Cubic HfPtCuIn from first principles

HfPtCuIn was built from HfPdCuIn (F-43m; itself a constructed crystal) by replacing Pd by Pt.

The geometry is from r2SCAN (our DFT code, 500 eV cutoff) under symmetry constraints. Values from PBEsol (our DFT code) follow a separate relaxation.

Computing times, on virtual CPUs of a shared AMD EPYC server
Method | k-points | One run
r2SCAN (our DFT code) | 10×10×10 | 39 s on 1 CPU
PBEsol (our DFT code) | 10×10×10 | 28 s on 1 CPU
MS1 (VASP) | 10×10×10 | not given
r2SCAN+rVV10 (VASP) | 10×10×10 | not given
HSE06 (our DFT code) | 8×8×8 | 49 s on 4 CPUs
HISS (our DFT code) | 8×8×8 | 57 s on 4 CPUs
One run is the wall time to compute the 4-atom cell from scratch, at fixed geometry with those k-points, plus any analysis of its bands, orbitals and charges, which differs between methods.

The plasma energy is the unscreened one, from the bands' slopes on the Fermi surface, which was sampled on a fine grid of its own, and not on the k-mesh. It is not the plasmon's energy, which is shifted by transitions between bands. Among metals that have been measured, Drude fits to optical data mostly come within 10% of such values for simple and noble metals. They are up to about 40% lower for transition metals and their compounds, and lower still for strongly correlated ones. Spin-orbit coupling can matter with Hf and Pt: in tests on metals with 5d elements, it lowered the plasma energy by 5% typically and 17% at most. The resistivity is only the part that phonons cause in a perfect, ordered crystal, by the Boltzmann equation with harmonic phonons and no thermal expansion. In tests, half of 74 compounds measured 1.1 to 2 times r2SCAN's value, or 1.2 to 2.1 times PBEsol's, in part from their defects. A quarter measured more, carbides often several times as much, and a few about a third less than was computed. Spin-orbit coupling is left out, and can matter with Hf or Pt: in tests with Ta, W, Re, Ir and Pt, leaving it out put the resistivity 4 to 36% low.

The crystal is cubic (F-43m). Its primitive cell in JSON:
{"lattice_angstrom": [[0.0, 3.2375, 3.2375], [3.2375, 0.0, 3.2375], [3.2375, 3.2375, 0.0]], "species": ["Cu", "Pt", "In", "Hf"], "fractional": [[0.25, 0.25, 0.25], [0.75, 0.75, 0.75], [0.5, 0.5, 0.5], [0.0, 0.0, 0.0]]}

Method | Formation energy (eV/atom) | Volume per atom (Å³) | Resistivity from phonons at 300 K (mean over directions), in μΩ cm | Drude plasma energy (mean over directions), in eV
r2SCAN | −0.622 | 16.97 | 47.1 | 3.58
PBEsol | −0.569 | 16.70 | 51.9 | 3.59

It has no band gap in r2SCAN. It has none in HSE06 or HISS either.

At 0 K, r2SCAN finds no imaginary vibration in a supercell of 256 atoms, though the machine-learned potential PET-OMat-S finds a vibration that is very soft or unstable.